Relaxed surfaces of RbSc8Cl8 (R-3m)

Miller indices refer to the conventional cell with roughly a = 7.0 Å, c = 32.7 Å. A slab's termination, or an adsorbate's site, needn't be the most stable one. Unless it was free, the lattice is the bulk crystal's, which may come from another functional.

A (0001) slab (16 Cl, 2 Rb and 16 Sc atoms, net moment 9.7 μB), relaxed in r2SCAN+rVV10:
34
Lattice="6.9094 0 0 0.0026 11.969 0 0 0 26.8403" pbc="T T F"
Rb 0.016 0.008 8.184
Cl 1.786 0.975 10.5
Cl 5.193 0.991 10.512
Cl 0.014 3.959 10.485
Cl 3.512 3.966 10.501
Cl 5.22 6.933 10.493
Cl 1.758 6.965 10.504
Cl 0.054 9.951 10.491
Cl 3.47 9.99 10.478
Sc 1.761 4.906 12.14
Sc 3.539 7.982 12.136
Sc 0.085 2.028 12.197
Sc 3.439 2.034 12.214
Sc 5.218 4.96 12.218
Sc 6.892 7.961 12.166
Sc 5.204 10.889 12.193
Sc 1.774 10.953 12.265
Sc 1.759 2.981 14.622
Sc 3.538 5.907 14.627
Sc 6.892 5.913 14.643
Sc 1.776 9.021 14.647
Sc 5.206 8.958 14.575
Sc 5.216 3.035 14.7
Sc 0.088 11.95 14.674
Sc 3.44 11.928 14.704
Cl 1.757 1.008 16.348
Cl 5.22 0.977 16.336
Cl 3.465 3.975 16.339
Cl 1.784 6.951 16.328
Cl 5.192 6.966 16.34
Cl 0.017 9.96 16.349
Cl 0.054 3.983 16.355
Cl 3.509 9.92 16.362
Rb 0.051 7.933 18.657

A (10-17) slab (24 Cl, 3 Rb and 24 Sc atoms, net moment 11.4 μB), relaxed in r2SCAN+rVV10:
51
Lattice="6.9108 0 0 -3.4554 17.7972 0 0 0 27.8908" pbc="T T F"
Cl -1.722 9.35 7.903
Cl 1.722 9.35 7.903
Sc 0 7.785 8.96
Sc 3.455 7.8 8.951
Cl 0 11.906 9.817
Cl 3.455 11.91 9.808
Cl 3.455 3.556 10.111
Sc 1.733 5.446 10.254
Sc 5.177 5.446 10.254
Rb 0 16.861 10.374
Sc -1.724 10.084 10.504
Sc 1.724 10.084 10.504
Cl 0 3.562 10.593
Cl -1.706 14.316 11.574
Cl 1.706 14.316 11.574
Sc 0 7.823 11.902
Sc 3.455 7.829 11.874
Sc 0 12.441 12.392
Sc 3.455 12.538 12.361
Cl 1.758 5.978 12.725
Cl 5.153 5.978 12.725
Cl 0 16.694 13.445
Cl 3.455 16.726 13.388
Sc -1.663 10.221 13.762
Sc 1.663 10.221 13.762
Rb 0 3.639 13.945
Sc -1.792 14.854 14.129
Sc 1.792 14.854 14.129
Cl 3.455 8.381 14.445
Cl 0 8.35 14.503
Cl 1.758 1.3 15.166
Cl 5.153 1.3 15.166
Sc 0 12.537 15.53
Sc 3.455 12.635 15.499
Sc 0 17.246 16.017
Sc 3.455 17.253 15.989
Cl -1.749 10.759 16.317
Cl 1.749 10.759 16.317
Cl 0 3.716 17.298
Sc -1.732 14.992 17.387
Sc 1.732 14.992 17.387
Rb 3.455 8.215 17.517
Sc 1.733 1.832 17.637
Sc 5.177 1.832 17.637
Cl 3.455 3.723 17.78
Cl 0 13.165 18.083
Cl 3.455 13.17 18.074
Sc 0 17.276 18.94
Sc 3.455 17.29 18.931
Cl -1.733 15.725 19.988
Cl 1.733 15.725 19.988

A (01-12) slab (16 Cl, 2 Rb and 16 Sc atoms, net moment 7.5 μB), relaxed in r2SCAN+rVV10 with the first 17 atoms held:
34
Lattice="6.9108 0 0 0 11.6189 0 0 0 29.1906" pbc="T T F"
Sc 0 1.316 12.244
Sc 3.455 1.339 12.329
Cl 1.72 5.546 12.745
Cl 5.191 5.546 12.745
Cl 3.455 10.645 13.584
Cl 0 10.666 13.603
Sc 1.792 3.302 14.053
Sc 5.119 3.302 14.053
Rb 0 7.589 14.595
Sc 1.792 0.257 15.138
Sc 5.119 0.257 15.138
Cl 0 4.513 15.588
Cl 3.455 4.534 15.607
Cl 1.72 9.632 16.446
Cl 5.191 9.632 16.446
Sc 0 2.243 16.946
Sc 3.455 2.22 16.862
Cl 0 1.492 7.838
Cl 3.455 1.578 7.79
Rb 3.455 10.151 8.516
Sc 1.712 2.26 9.572
Sc 5.199 2.26 9.572
Cl 1.729 11.599 10.732
Cl 5.182 11.599 10.732
Sc 0 4.11 11.432
Sc 3.455 4.124 11.424
Sc 0 11.056 17.707
Sc 3.455 10.996 17.851
Cl 1.733 3.481 18.454
Cl 5.178 3.481 18.454
Sc 1.676 1.226 19.539
Sc 5.235 1.226 19.539
Cl 3.455 11.271 20.548
Cl 0 1.722 21.364

A (10-14) slab (24 Cl, 3 Rb and 24 Sc atoms, net moment 7.3 μB), relaxed in r2SCAN+rVV10 with the first 17 atoms held:
51
Lattice="6.9108 0 0 0 13.5852 0 0 0 29.6944" pbc="T T F"
Rb 3.455 3.547 12.768
Cl 1.736 0.871 13.429
Cl 5.175 0.871 13.429
Sc 0 12.549 13.698
Sc 3.455 12.466 13.669
Sc 1.792 9.939 14.334
Sc 5.119 9.939 14.334
Cl 0 7.99 14.481
Cl 3.455 7.963 14.488
Cl 0 2.679 15.868
Cl 3.455 2.652 15.874
Sc 1.663 0.703 16.021
Sc 5.247 0.703 16.021
Sc 3.455 11.678 16.658
Sc 0 11.761 16.686
Cl 1.72 9.771 16.926
Cl 5.191 9.771 16.926
Rb 0 0.253 8.254
Cl 1.721 10.895 8.426
Cl 5.19 10.895 8.426
Cl 0 4.638 8.902
Sc 3.455 9.019 9.034
Sc 0 9.031 9.052
Cl 3.455 4.496 9.415
Sc 1.725 6.413 9.597
Sc 5.186 6.413 9.597
Cl 3.455 12.724 10.992
Cl 0 12.723 11.062
Sc 1.747 10.739 11.206
Sc 5.164 10.739 11.206
Sc 0 8.206 11.862
Sc 3.455 8.196 11.859
Cl 1.705 6.182 12.111
Cl 5.206 6.182 12.111
Rb 0 7.225 17.895
Cl 1.744 4.475 18.243
Cl 5.167 4.475 18.243
Sc 0 2.449 18.494
Sc 3.455 2.454 18.502
Sc 1.725 13.455 19.16
Sc 5.186 13.455 19.16
Cl 0 11.521 19.299
Cl 3.455 11.525 19.29
Sc 1.729 4.201 20.755
Sc 5.181 4.201 20.755
Cl 0 6.077 20.972
Sc 0 1.602 21.323
Sc 3.455 1.581 21.309
Cl 3.455 5.649 21.865
Cl 1.724 13.383 21.858
Cl 5.186 13.383 21.858

A (20-25) slab (32 Cl, 4 Rb and 32 Sc atoms, net moment 8.8 μB), relaxed in r2SCAN+rVV10 with the first 34 atoms held:
68
Lattice="6.9108 0 0 -3.4554 24.1096 0 0 0 24.3439" pbc="T T F"
Cl 0 1.498 10.665
Cl 3.455 1.47 10.666
Cl -1.736 13.553 10.702
Cl 1.736 13.553 10.702
Sc -1.792 18.16 10.718
Sc 1.792 18.16 10.718
Sc 3.455 6.046 10.765
Sc 0 6.121 10.809
Rb 3.455 10.798 10.814
Sc 0 15.475 10.82
Sc 1.792 3.437 10.911
Sc 5.119 3.437 10.911
Cl 1.736 8.044 10.927
Cl 5.175 8.044 10.927
Sc 3.455 15.551 10.864
Cl 0 20.099 10.964
Cl 3.455 20.127 10.963
Cl 1.72 2.754 13.417
Cl 5.191 2.754 13.417
Sc 1.663 7.361 13.433
Sc 5.247 7.361 13.433
Cl 0 14.809 13.38
Cl 3.455 14.781 13.381
Rb 0 0 13.529
Sc 3.455 4.677 13.535
Sc 0 19.433 13.524
Sc 3.455 19.357 13.48
Sc 0 4.752 13.579
Sc -1.792 16.748 13.626
Sc 1.792 16.748 13.626
Cl -1.736 21.355 13.642
Cl 1.736 21.355 13.642
Cl 0 9.329 13.678
Cl 3.455 9.3 13.679
Cl 0 13.244 6.778
Cl 1.731 0.489 7.473
Cl 5.179 0.489 7.473
Cl 3.455 12.44 7.81
Cl 0 6.755 8.123
Cl 3.455 6.751 8.124
Cl -1.724 18.868 8.051
Cl 1.724 18.868 8.051
Sc 3.455 16.93 8.236
Sc 0 2.218 8.273
Sc 3.455 2.225 8.26
Sc 1.722 4.883 8.277
Sc 5.189 4.883 8.277
Sc -1.736 14.288 8.271
Sc 1.736 14.288 8.271
Sc 0 16.949 8.278
Rb 0 21.909 8.29
Sc 1.733 5.915 16.067
Sc 5.177 5.915 16.067
Sc 0 8.573 16.084
Sc 3.455 8.58 16.071
Rb 0 12.999 16.053
Sc 0 17.959 16.066
Sc 3.455 17.978 16.108
Sc -1.736 20.62 16.073
Sc 1.736 20.62 16.073
Cl 0 4.047 16.22
Cl 3.455 4.044 16.221
Cl -1.724 16.04 16.293
Cl 1.724 16.04 16.293
Cl 3.455 22.468 16.534
Cl 1.724 10.31 16.871
Cl 5.187 10.31 16.871
Cl 0 21.664 17.566

A (10-14) slab (24 Cl, 3 Rb and 24 Sc atoms, net moment 11.5 μB), relaxed in r2SCAN+rVV10:
51
Lattice="6.9108 0 0 0 13.5852 0 0 0 28.9753" pbc="T T F"
Cl 0 1.886 7.809
Cl 3.455 1.897 7.802
Sc 1.738 0.099 8.381
Sc 5.173 0.099 8.381
Cl 1.719 9.236 8.484
Cl 5.192 9.236 8.484
Sc 3.455 11.069 8.939
Sc 0 11.079 8.976
Rb 0 6.658 9.625
Cl 1.715 3.818 10.277
Cl 5.196 3.818 10.277
Sc 0 1.818 10.509
Sc 3.455 1.861 10.544
Sc 1.722 12.86 11.208
Sc 5.189 12.86 11.208
Cl 3.455 10.827 11.436
Cl 0 10.83 11.481
Cl 0 5.588 12.711
Cl 3.455 5.599 12.741
Sc 1.782 3.624 12.892
Sc 5.128 3.624 12.892
Sc 3.455 1.103 13.612
Sc 0 1.064 13.659
Cl 1.722 12.702 13.85
Cl 5.188 12.702 13.85
Rb 3.455 10.038 14.488
Cl 1.722 7.374 15.126
Cl 5.188 7.374 15.126
Sc 0 5.426 15.317
Sc 3.455 5.388 15.363
Sc 1.782 2.867 16.083
Sc 5.128 2.867 16.083
Cl 3.455 0.891 16.234
Cl 0 0.903 16.264
Cl 0 9.245 17.494
Cl 3.455 9.249 17.54
Sc 1.722 7.216 17.767
Sc 5.189 7.216 17.767
Sc 3.455 4.629 18.431
Sc 0 4.672 18.466
Cl 1.715 2.673 18.698
Cl 5.196 2.673 18.698
Rb 0 13.418 19.351
Sc 0 8.997 19.999
Sc 3.455 9.007 20.036
Cl 1.719 10.84 20.492
Cl 5.192 10.84 20.492
Sc 1.738 6.392 20.595
Sc 5.173 6.392 20.595
Cl 0 4.605 21.166
Cl 3.455 4.594 21.174

A (1 0 -1 10) slab (32 Cl, 4 Rb and 32 Sc atoms, net moment 16.3 μB), relaxed in r2SCAN+rVV10 with the first 29 atoms held:
68
Lattice="6.9108 0 0 0 22.815 0 0 0 29.6561" pbc="T T F"
Cl 0 14.627 12.283
Cl 3.455 14.649 12.266
Cl 1.72 3.959 13.099
Cl 5.191 3.959 13.099
Sc 1.792 12.922 13.239
Sc 5.119 12.922 13.239
Sc 1.663 8.268 13.548
Sc 5.247 8.268 13.548
Cl 1.736 17.231 13.688
Cl 5.175 17.231 13.688
Cl 0 6.541 14.521
Cl 3.455 6.563 14.504
Sc 3.455 15.528 14.747
Sc 0 15.615 14.737
Rb 0 1.813 14.828
Sc 0 10.826 14.919
Sc 3.455 10.912 14.909
Cl 0 19.899 15.135
Cl 3.455 19.877 15.152
Cl 1.736 9.21 15.968
Cl 5.175 9.21 15.968
Sc 1.663 18.173 16.109
Sc 5.247 18.173 16.109
Sc 1.792 13.518 16.417
Sc 5.119 13.518 16.417
Cl 1.72 22.481 16.557
Cl 5.191 22.481 16.557
Cl 0 11.814 17.373
Cl 3.455 11.791 17.391
Cl 1.726 6.572 7.847
Cl 5.185 6.572 7.847
Sc 0 5.175 9.118
Sc 3.455 5.191 9.128
Rb 0 13.905 9.212
Cl 0 9.39 9.374
Cl 3.455 9.384 9.38
Sc 1.726 7.67 10.325
Sc 5.185 7.67 10.325
Sc 1.73 3.052 10.745
Sc 5.18 3.052 10.745
Cl 1.738 11.978 10.8
Cl 5.172 11.978 10.8
Cl 3.455 1.148 10.89
Cl 0 1.242 11.429
Sc 0 10.246 11.865
Sc 3.455 10.331 11.852
Sc 3.455 5.647 12.015
Sc 0 5.659 12.013
Rb 3.455 19.678 12.165
Rb 3.455 6.969 17.591
Sc 0 20.789 17.641
Sc 3.455 20.802 17.645
Sc 3.455 16.058 17.827
Sc 0 16.164 17.812
Cl 0 2.371 18.208
Cl 3.455 2.461 18.77
Cl 1.702 14.468 18.802
Cl 5.209 14.468 18.802
Sc 1.73 0.579 18.912
Sc 5.181 0.579 18.912
Sc 1.728 18.766 19.332
Sc 5.183 18.766 19.332
Cl 0 17.081 20.261
Cl 3.455 17.069 20.259
Sc 0 21.269 20.544
Sc 3.455 21.251 20.536
Cl 1.725 19.871 21.797
Cl 5.185 19.871 21.797

A (02-21) slab (32 Cl, 4 Rb and 32 Sc atoms, net moment 15.8 μB), relaxed in r2SCAN+rVV10 with the first 35 atoms held:
68
Lattice="6.9108 0 0 -3.4554 21.958 0 0 0 31.3476" pbc="T T F"
Rb 0 21.456 12.693
Sc 0 6.12 13.28
Sc -1.792 17.174 13.268
Sc 1.792 17.174 13.268
Sc 3.455 6.164 13.356
Cl 0 12.945 13.925
Cl 3.455 12.92 13.912
Cl 1.736 1.948 13.957
Cl 5.175 1.948 13.957
Cl 1.72 7.777 14.41
Cl 5.191 7.777 14.41
Cl 0 18.737 14.441
Cl 3.455 18.762 14.454
Sc 0 3.56 15.011
Sc 3.455 3.604 15.086
Sc -1.792 14.509 15.098
Sc 1.792 14.509 15.098
Rb 0 10.226 15.674
Sc 1.792 5.944 16.25
Sc 5.119 5.944 16.25
Sc 3.455 16.848 16.261
Sc 0 16.892 16.337
Cl 0 1.715 16.906
Cl 3.455 1.69 16.893
Cl -1.72 12.676 16.938
Cl 1.72 12.676 16.938
Cl 0 7.507 17.422
Cl 3.455 7.532 17.435
Cl -1.736 18.505 17.391
Cl 1.736 18.505 17.391
Sc 3.455 14.288 17.992
Sc 1.792 3.279 18.079
Sc 5.119 3.279 18.079
Sc 0 14.332 18.068
Rb 3.455 20.954 18.655
Cl 3.455 13.938 7.651
Cl 0 13.749 7.791
Rb 3.455 11.157 9.096
Sc -1.71 14.988 9.228
Sc 1.71 14.988 9.228
Sc 0 17.303 10.523
Sc 3.455 17.288 10.507
Cl 0 2.827 10.563
Cl 3.455 2.379 10.852
Cl -1.719 13.104 10.942
Cl 1.719 13.104 10.942
Cl -1.737 19.066 11.263
Cl 1.737 19.066 11.263
Sc 1.728 3.753 12.146
Sc 5.183 3.753 12.146
Sc 0 14.837 12.097
Sc 3.455 14.809 12.079
Sc -1.781 16.588 19.107
Sc 1.781 16.588 19.107
Sc 0 5.634 19.238
Sc 3.455 5.68 19.343
Cl 1.77 1.35 20.077
Cl 5.141 1.35 20.077
Cl 1.701 7.248 20.465
Cl 5.209 7.248 20.465
Cl 3.455 17.983 20.497
Cl 0 15.426 20.568
Sc 0 3.116 20.75
Sc 3.455 3.122 20.98
Sc 1.665 5.33 22.086
Sc 5.246 5.33 22.086
Cl 3.455 4.081 23.487
Cl 0 6.294 23.727

A (12-32) slab (40 Cl, 5 Rb and 40 Sc atoms, net moment 18.5 μB), relaxed in r2SCAN+rVV10 with the first 43 atoms held:
85
Lattice="13.5188 0 0 -2.9551 14.9232 0 0 0 30.1642" pbc="T T F"
Cl 6.137 11.661 12.435
Cl 0.863 4.22 12.474
Sc 9.879 4.987 12.611
Sc 1.611 12.539 12.583
Rb 10.529 13.346 12.84
Sc 0.615 6.782 13.068
Sc 5.929 14.154 13.096
Cl 4.358 0.109 13.245
Cl 9.631 7.549 13.205
Cl 12.607 1.457 13.601
Cl 4.352 8.928 13.569
Sc -0.221 9.686 13.746
Sc 8.093 2.28 13.806
Sc 12.387 3.989 14.115
Sc 4.228 11.506 14.176
Cl 7.873 4.812 14.321
Cl -0.346 12.265 14.352
Cl 2.604 6.161 14.677
Cl 7.894 13.644 14.717
Sc 11.597 7.039 14.826
Sc 3.391 14.411 14.854
Rb 6.996 7.846 15.082
Sc 10.601 1.282 15.31
Sc 2.396 8.654 15.338
Cl 6.098 2.049 15.447
Cl 11.389 9.532 15.487
Cl 0.819 3.428 15.812
Cl 6.119 10.881 15.843
Sc 9.765 4.186 15.989
Sc 1.605 11.703 16.049
Sc 0.695 6.006 16.418
Sc 5.899 13.413 16.358
Cl 9.64 6.765 16.595
Cl 1.385 14.235 16.563
Cl 12.59 0.661 16.919
Cl 4.361 8.143 16.959
Sc 8.064 1.539 17.068
Sc -0.142 8.911 17.096
Rb 3.463 2.346 17.324
Sc 12.382 3.154 17.581
Sc 4.114 10.705 17.553
Cl 7.856 4.032 17.729
Cl -0.389 11.472 17.69
Cl 1.838 8.117 7.592
Sc 2.359 10.244 8.762
Cl 0.561 5.018 9.04
Cl 4.863 0.825 9.419
Sc 1.705 13.233 9.415
Sc 0.727 7.534 9.837
Cl 4.419 9.771 10.088
Cl 10.19 3.806 10.218
Rb 3.493 3.76 10.552
Sc -0.019 10.541 10.604
Cl -0.422 13.134 10.801
Sc 12.436 4.881 10.954
Sc 4.057 12.187 10.99
Cl 7.847 14.612 11.232
Cl 2.677 6.944 11.316
Sc 6.269 0.294 11.584
Sc 11.731 7.775 11.711
Cl 6.35 2.85 11.884
Cl 11.282 10.312 11.922
Sc 2.403 9.564 11.963
Sc 10.643 2.069 12.058
Sc 3.349 13.624 18.106
Cl 2.711 5.381 18.242
Sc 11.59 6.129 18.202
Cl 7.643 12.843 18.28
Sc 2.262 7.917 18.453
Sc 10.678 0.475 18.58
Cl 11.316 8.749 18.848
Cl 6.146 1.08 18.933
Sc 9.935 3.506 19.174
Sc 1.556 10.812 19.21
Cl 0.896 2.559 19.363
Sc 0.493 5.151 19.56
Rb 10.499 11.933 19.613
Cl 3.802 11.887 19.946
Cl 9.574 5.921 20.076
Sc -0.254 8.158 20.327
Sc 12.288 2.46 20.749
Cl 9.13 14.867 20.745
Cl -0.087 10.675 21.124
Sc 11.633 5.449 21.402
Cl -1.365 7.576 22.572

A (11-23) slab (32 Cl, 4 Rb and 32 Sc atoms, net moment 15.9 μB), relaxed in r2SCAN+rVV10:
68
Lattice="11.6189 0 0 2.0149 11.7982 0 0 0 30.8775" pbc="T T F"
Cl 3.91 9.605 7.722
Sc 4.227 7.391 8.715
Cl 7.167 2.769 9.12
Sc 6.116 5.004 9.384
Cl 1.987 6.646 9.472
Cl 1.1 0.787 9.559
Sc 4.12 10.353 10.213
Sc 3.249 4.572 10.382
Rb 9.523 0.723 10.482
Sc 5.277 2.205 10.935
Cl 8.343 11.685 10.944
Sc 6.066 7.976 11.087
Cl 0.952 3.824 11.214
Cl 7.63 5.887 11.181
Cl 1.905 9.713 11.258
Sc 2.244 1.602 11.803
Sc 3.248 7.458 11.827
Sc 6.275 11.12 12.428
Sc 5.222 5.209 12.524
Cl 6.612 2.968 12.929
Cl 7.591 8.875 12.93
Cl 11.593 0.973 12.952
Cl 12.591 6.893 12.961
Sc 2.249 4.608 13.401
Sc 3.287 10.552 13.384
Rb 9.565 6.43 13.885
Sc 4.248 2.286 14.037
Sc 5.268 8.154 14.144
Cl 5.561 0.059 14.558
Cl 11.622 4.039 14.638
Cl 12.643 9.922 14.614
Cl 6.53 5.93 14.676
Sc 1.323 1.829 15.017
Sc 2.259 7.683 15.117
Sc 5.331 11.224 15.761
Sc 4.251 5.28 15.861
Cl 10.663 1.179 16.202
Cl 5.571 3.07 16.239
Cl 11.632 7.05 16.319
Cl 6.565 8.985 16.264
Sc 2.321 10.753 16.733
Sc 1.326 4.822 16.841
Rb 7.628 0.679 16.992
Sc 3.325 2.501 17.476
Sc 4.302 8.355 17.493
Cl 4.602 0.215 17.916
Cl 10.581 4.141 17.949
Cl 5.6 6.136 17.925
Cl 11.617 10.033 17.948
Sc 0.352 1.9 18.354
Sc 12.933 7.787 18.449
Sc 3.331 5.507 19.075
Sc 4.341 11.449 19.051
Cl 5.684 9.194 19.62
Cl 9.563 1.222 19.696
Cl 4.622 3.285 19.664
Sc 13.142 10.931 19.79
Sc 11.916 4.903 19.942
Cl 10.865 7.222 19.933
Rb 7.67 6.386 20.395
Sc 2.326 2.537 20.496
Sc 3.469 8.554 20.664
Cl 4.474 6.322 21.319
Cl 3.587 0.463 21.405
Sc 11.078 2.105 21.494
Cl 10.026 4.34 21.757
Sc 3.362 11.516 22.163
Cl 3.68 9.302 23.155

A (11-20) slab (32 Cl, 4 Rb and 32 Sc atoms, net moment 11.7 μB), relaxed in r2SCAN+rVV10 with the first 26 atoms held:
68
Lattice="11.6584 0 0 -4.1351 11.232 0 0 0 29.7785" pbc="T T F"
Sc 6.348 2.272 13.1
Sc 3.307 3.357 13.114
Cl 6.523 6.636 13.124
Cl 8.606 1.01 13.166
Cl 1.039 4.612 13.2
Rb -2.048 5.624 13.162
Sc 4.255 7.891 13.209
Sc 1.214 8.976 13.224
Cl -1.044 10.238 13.158
Sc 4.363 0.451 14.887
Cl 2.093 1.822 14.895
Cl 7.555 3.818 14.884
Sc 5.286 5.189 14.891
Sc 2.342 6.153 14.904
Cl 0.019 7.411 14.919
Cl 5.494 9.461 14.859
Sc 3.172 10.719 14.875
Rb 0.039 0.016 16.617
Cl 8.61 1.028 16.579
Cl 1.043 4.63 16.613
Cl 6.558 6.634 16.62
Sc 4.3 7.896 16.554
Sc 1.258 8.981 16.569
Sc 6.342 2.282 16.664
Sc 3.301 3.368 16.679
Cl -1.01 10.236 16.655
Cl 2.368 1.878 7.69
Cl 5.206 9.138 7.78
Sc 4.366 0.457 8.194
Sc 3.133 10.612 8.191
Cl 5.256 4.431 8.957
Rb 0.013 0.055 9.381
Cl 1.349 4.821 9.427
Cl 8.594 1.084 9.525
Cl -1.087 10.071 9.599
Sc 3.224 3.207 9.829
Sc 6.263 2.148 9.851
Sc 4.179 8.087 9.897
Sc 1.304 9.045 9.973
Cl 7.561 3.894 11.318
Cl 1.973 1.737 11.432
Cl -0.03 7.362 11.389
Cl 5.586 9.496 11.416
Sc 4.38 0.485 11.46
Sc 2.268 6.069 11.46
Sc 3.168 10.788 11.49
Sc 5.203 5.078 11.553
Sc 4.446 0.562 18.225
Cl 7.675 3.903 18.346
Sc 5.268 5.154 18.319
Sc 2.346 6.083 18.289
Sc 3.246 10.803 18.319
Cl -0.073 7.376 18.362
Cl 5.544 9.51 18.39
Cl 2.087 1.745 18.461
Sc 4.21 7.826 19.806
Sc 6.425 2.433 19.95
Sc 3.386 3.492 19.928
Sc 1.335 8.785 19.881
Cl 6.601 6.801 20.179
Cl 1.055 4.556 20.253
Cl 8.3 0.819 20.352
Rb -2.023 5.585 20.397
Cl 4.392 1.208 20.821
Sc 5.283 5.183 21.584
Sc 2.381 6.26 21.587
Cl 0.307 7.733 21.999
Cl 7.281 3.762 22.088

A (11-29) slab (40 Cl, 5 Rb and 40 Sc atoms, net moment 17.5 μB), relaxed in r2SCAN+rVV10 with the first 51 atoms held:
85
Lattice="11.969 0 0 -1.9544 15.0247 0 0 0 32.5309" pbc="T T F"
Sc 5.112 7.425 12.885
Sc -0.937 7.467 12.948
Cl 0.043 5.024 12.981
Cl 6.043 5.003 13.019
Cl 3.033 12.834 13.229
Cl 9.041 12.806 13.236
Sc 4.089 10.462 13.31
Sc 10.062 10.37 13.374
Rb 10.01 0.817 13.75
Sc 8.003 6.289 14.126
Sc 2.008 6.197 14.19
Cl 3.064 3.825 14.271
Cl 9.025 3.853 14.264
Cl 6.053 11.635 14.519
Cl 0.054 11.656 14.481
Sc 0.985 9.234 14.614
Sc 7.034 9.192 14.552
Sc 11.096 5.057 15.401
Cl 0.057 2.635 15.534
Cl 6.027 2.656 15.497
Sc 5.047 5.099 15.463
Cl 9.016 10.467 15.745
Sc 10.072 8.094 15.825
Cl 3.055 10.438 15.752
Sc 4.077 8.002 15.889
Rb 2.07 13.474 16.265
Sc 2.018 3.921 16.642
Sc 7.992 3.829 16.706
Cl 3.04 1.485 16.779
Cl 9.048 1.457 16.786
Cl 0.068 9.267 17.034
Cl 6.038 9.288 16.997
Sc 1.049 6.824 17.068
Sc 6.969 6.866 17.13
Sc 5.11 2.689 17.917
Cl 0.042 0.288 18.012
Sc 11.03 2.731 17.979
Cl 6.041 0.267 18.05
Sc 4.087 5.726 18.341
Cl 3.031 8.099 18.26
Cl 9.039 8.07 18.267
Sc 10.061 5.634 18.405
Rb 8.054 11.106 18.781
Sc 2.006 1.461 19.221
Sc 8.002 1.553 19.157
Cl 1.108 14.113 19.302
Cl 7.069 14.142 19.295
Cl 0.053 6.92 19.512
Cl 6.052 6.899 19.55
Sc 0.983 4.498 19.645
Sc 7.032 4.457 19.583
Cl -0.049 10.586 8.107
Rb 9.719 6.073 8.693
Cl 3.158 8.666 9.101
Cl 9.002 8.982 9.231
Sc 2.071 10.908 9.336
Cl 0.12 7.335 10.405
Cl 6.123 7.407 10.384
Sc -0.823 9.694 10.453
Sc 5.007 9.737 10.613
Sc 4.131 12.627 10.941
Cl 6.178 14.018 11.427
Rb 4.101 3.122 11.452
Cl 3.078 6.131 11.701
Cl 9.058 6.165 11.722
Sc 2.158 8.601 11.672
Sc 8.072 8.607 11.702
Sc 1.185 11.345 12.17
Sc 7.038 11.576 12.228
Sc 11.017 0.337 20.294
Sc 4.933 0.55 20.386
Cl 3.008 5.753 20.746
Sc 10.014 3.368 20.751
Cl 8.997 5.688 20.779
Sc 3.926 3.383 20.879
Cl 9.924 13.015 21.147
Sc 0.069 14.297 21.589
Sc 1.13 2.186 21.966
Sc 6.813 2.246 22.036
Cl -0.028 4.485 22.094
Cl 5.99 4.562 22.079
Cl 10.632 1.426 22.53
Sc 4.067 1.007 23.195
Cl 2.974 3.245 23.411
Cl 6.308 1.284 24.317

A (11-26) slab (32 Cl, 4 Rb and 32 Sc atoms, net moment 13 μB), relaxed in r2SCAN+rVV10 with the first 39 atoms held:
68
Lattice="11.969 0 0 4.0293 12.9043 0 0 0 30.7639" pbc="T T F"
Cl 9.049 8.627 12.378
Cl 3.041 8.653 12.365
Cl 5.011 2.498 12.541
Cl 10.972 2.525 12.528
Rb 4.026 5.576 12.453
Sc 12.028 0.214 13.07
Sc 6.033 0.136 13.151
Sc 5.112 10.056 13.246
Sc 11.032 10.109 13.299
Cl 6.043 7.707 13.849
Cl 12.012 7.72 13.808
Cl 2.024 1.6 14.027
Cl 7.994 1.613 13.986
Sc 7.034 12.115 14.536
Sc 12.954 12.168 14.589
Sc 8.003 9.184 14.684
Sc 13.977 9.106 14.765
Cl 3.064 6.795 15.307
Cl 9.025 6.821 15.294
Rb 10.01 3.744 15.382
Cl 4.987 0.693 15.457
Cl 10.995 0.666 15.47
Sc 10.072 11.286 15.999
Sc 4.077 11.208 16.08
Sc 11.096 8.224 16.175
Sc 5.047 8.277 16.228
Cl 6.027 5.888 16.737
Cl 12.026 5.875 16.778
Cl 6.038 12.685 16.915
Cl 12.037 12.672 16.956
Sc 6.969 10.336 17.518
Sc 13.018 10.283 17.465
Sc 13.987 7.352 17.613
Sc 7.992 7.274 17.694
Cl 3.04 4.989 18.223
Cl 9.048 4.963 18.235
Rb 4.025 1.912 18.311
Cl 9.039 11.739 18.399
Cl 15 11.765 18.386
Cl 11.879 12.314 7.957
Sc 14.029 12.792 9.074
Cl 15.114 10.552 9.292
Cl 9.029 10.747 9.376
Rb 9.791 7.742 9.469
Sc 12.062 1.872 10.323
Sc 11.125 11.812 10.399
Cl 2.156 3.302 10.529
Sc 5.006 11.882 10.557
Cl 12.085 9.504 10.841
Cl 6.106 9.556 10.807
Sc 9.107 0.881 11.769
Sc 3.011 1.097 11.784
Sc 8.066 10.984 11.843
Sc 14.106 11.006 11.815
Sc 4.031 9.46 18.813
Sc 9.942 9.397 18.933
Sc 5.029 6.393 18.968
Sc 10.912 6.599 18.985
Cl 5.972 10.836 19.925
Cl 11.986 10.856 19.894
Cl 5.89 4.255 20.267
Sc 7.113 8.526 20.262
Sc 12.827 8.577 20.297
Sc 8.004 5.605 20.446
Cl 4.645 7.916 20.948
Cl 8.976 9.835 21.458
Sc 10.06 7.595 21.685
Cl 12.31 8.073 22.724
